Relaxed surfaces of La3AgN (Pnma)

Miller indices refer to the conventional cell with roughly a = 7.3 Å, b = 10.2 Å, c = 7.1 Å. A slab's termination, or an adsorbate's site, needn't be the most stable one. Unless it was free, the lattice is the bulk crystal's, which may come from another functional.

A (010) slab (8 Ag, 24 La and 8 N atoms), relaxed in r2SCAN with the first 20 atoms held:
40
Lattice="7.0841 0 0 0 7.2753 0 0 0 33.8343" pbc="T T F"
Ag 3.407 0.286 12.889
La 4.18 3.491 12.889
Ag 0.135 3.924 12.889
La 6.446 7.129 12.889
La 1.511 2.024 14.972
La 2.031 5.661 14.972
N 0 0 15.424
N 3.542 3.638 15.424
La 5.053 1.614 15.876
La 5.573 5.252 15.876
La 0.638 0.146 17.959
Ag 6.949 3.351 17.959
La 2.904 3.784 17.959
Ag 3.677 6.989 17.959
La 5.053 1.614 20.042
La 5.573 5.252 20.042
N 0 0 20.493
N 3.542 3.638 20.493
La 1.511 2.024 20.945
La 2.031 5.661 20.945
La 0.367 0.043 7.915
La 3.175 3.68 7.915
Ag 0.07 3.566 8.279
Ag 3.472 7.204 8.279
La 5.199 1.743 10.028
La 5.428 5.381 10.028
N 0.077 0.016 10.201
N 3.465 3.654 10.201
La 1.621 1.969 10.755
La 1.921 5.606 10.755
La 4.282 3.451 22.972
La 6.344 7.089 22.972
Ag 3.265 0.331 23.153
Ag 0.277 3.968 23.153
La 1.254 1.804 25.259
La 2.288 5.442 25.259
N 6.68 0.186 25.422
N 3.946 3.823 25.422
La 4.851 1.68 26.067
La 5.775 5.318 26.067

A (100) slab (8 Ag, 24 La and 8 N atoms), relaxed in r2SCAN:
40
Lattice="7.0841 0 0 0 10.1387 0 0 0 29.781" pbc="T T F"
La 1.482 0.198 8.188
La 1.482 4.871 8.188
La 4.075 2.535 9.201
N 3.327 0.134 9.443
N 3.327 4.936 9.443
La 3.422 7.604 9.482
Ag 0.372 7.604 9.731
Ag 0.248 2.535 9.871
La 5.603 5.384 10.943
La 5.603 9.824 10.943
La 2.056 0.388 11.655
La 2.056 4.681 11.655
Ag 3.665 7.604 12.675
La 6.388 2.535 12.943
N 6.971 5.081 13.039
N 6.971 10.127 13.039
La 0.53 7.604 13.087
Ag 3.358 2.535 13.488
La 4.952 5.511 14.592
La 4.952 9.697 14.592
La 1.41 0.442 15.189
La 1.41 4.628 15.189
Ag 6.901 7.604 16.293
N 3.429 0.011 16.742
La 4.072 2.535 16.694
N 3.429 5.058 16.742
La 2.845 7.604 16.838
Ag 0.123 2.535 17.106
La 5.598 5.458 18.126
La 5.598 9.75 18.126
La 2.061 0.314 18.838
La 2.061 4.755 18.838
Ag 3.79 7.604 19.91
Ag 3.914 2.535 20.05
La 6.964 2.535 20.299
N 6.869 5.203 20.338
N 6.869 10.005 20.338
La 0.533 7.604 20.58
La 5.024 5.268 21.593
La 5.024 9.94 21.593

A (101) slab (12 Ag, 36 La and 12 N atoms), relaxed in r2SCAN with the first 20 atoms held:
60
Lattice="10.1387 0 0 0 10.1545 0 0 0 29.1847" pbc="T T F"
La 7.604 4.331 12.895
La 0.452 2.098 13.126
La 4.618 2.098 13.126
La 2.535 9.199 13.1
N 0 4.672 13.455
N 5.069 4.672 13.455
N 0 9.749 13.455
N 5.069 9.749 13.455
La 7.604 0.145 13.81
La 5.521 7.245 13.784
La 9.687 7.245 13.784
La 2.535 5.012 14.015
Ag 2.535 2.177 15.696
La 5.521 4.276 15.949
La 9.687 4.276 15.949
Ag 2.535 7.442 15.89
La 0.452 10.01 16.036
La 4.618 10.01 16.036
Ag 7.604 6.844 16.096
Ag 7.604 1.955 16.289
La 7.604 9.535 7.893
La 2.535 4.388 8.027
La 0.428 7.367 8.046
La 4.641 7.367 8.046
N 5.144 9.722 8.489
N 10.064 9.722 8.489
La 5.48 2.33 8.607
La 9.728 2.33 8.607
N 0.047 4.77 8.554
N 5.022 4.77 8.554
La 7.604 5.293 8.565
La 2.535 0.079 8.685
Ag 2.535 7.419 10.556
Ag 2.535 2.406 10.726
Ag 7.604 1.956 10.937
La 5.507 9.527 10.902
La 9.701 9.527 10.902
La 0.422 5.087 10.969
La 4.648 5.087 10.969
Ag 7.604 7.14 11.081
La 7.604 9.378 18.028
La 2.535 4.218 18.069
La 0.242 7.054 18.184
La 4.828 7.054 18.184
N 0.07 4.543 18.65
N 4.999 4.543 18.65
La 5.249 1.98 18.72
La 9.959 1.98 18.72
N 5.136 9.548 18.691
N 10.072 9.548 18.691
La 7.604 4.725 18.861
La 2.535 9.682 19.053
Ag 2.535 6.967 20.5
Ag 7.604 7.14 20.534
Ag 2.535 2.206 20.642
Ag 7.604 1.866 20.705
La 0.309 4.713 20.942
La 4.76 4.713 20.942
La 5.418 9.382 20.969
La 9.791 9.382 20.969

A (001) slab (8 Ag, 24 La and 8 N atoms), relaxed in r2SCAN:
40
Lattice="7.2753 0 0 0 10.1387 0 0 0 29.2881" pbc="T T F"
La 5.162 0.062 8.078
La 5.162 5.007 8.078
La 0.208 7.604 8.897
N 7.002 5.141 9.353
N 7.002 10.067 9.353
Ag 3.863 2.535 9.484
La 0.09 2.535 9.633
Ag 4.011 7.604 9.606
La 2.119 5.338 10.772
La 2.119 9.87 10.772
La 5.722 5.457 11.54
La 5.722 9.752 11.54
La 3.732 2.535 12.399
Ag 0.402 7.604 12.653
Ag 7.035 2.535 12.8
N 3.543 0 12.878
N 3.543 5.069 12.878
La 3.404 7.604 13.49
La 1.455 0.408 14.301
La 1.455 4.661 14.301
La 5.093 0.408 14.987
La 5.093 4.661 14.987
La 7.041 7.604 15.798
N 7.181 0 16.41
N 7.181 5.069 16.41
Ag 3.397 2.535 16.488
Ag 4.04 7.604 16.635
La 0.094 2.535 16.889
La 2.085 5.457 17.748
La 2.085 9.752 17.748
La 5.757 5.338 18.516
La 5.757 9.87 18.516
La 3.728 2.535 19.655
Ag 0.374 7.604 19.682
Ag 0.225 2.535 19.804
N 3.364 5.141 19.935
N 3.364 10.067 19.935
La 3.845 7.604 20.391
La 1.525 0.062 21.21
La 1.525 5.007 21.21
